Relaxed crystal structures

Co7Pt3 (C2/m), relaxed in r2SCAN:
{"group": "C2/m", "cell": {"a": 13.283, "b": 3.695, "c": 5.198, "beta": 102.73}, "sites": [["Co", "2a", 0, 0, 0], ["Co", "4i", 0.2, 0, 0.5956], ["Co", "4i", 0.4005, 0, 0.6997], ["Co", "4i", 0.4052, 0, 0.1948], ["Pt", "2c", 0, 0, 0.5], ["Pt", "4i", 0.1969, 0, 0.1068]]}

PuPt (Cmcm), relaxed in r2SCAN:
{"group": "Cmcm", "cell": {"a": 3.883, "b": 10.869, "c": 4.392}, "sites": [["Pu", "4c", 0, 0.1375, 0.25], ["Pt", "4c", 0, 0.4102, 0.25]]}
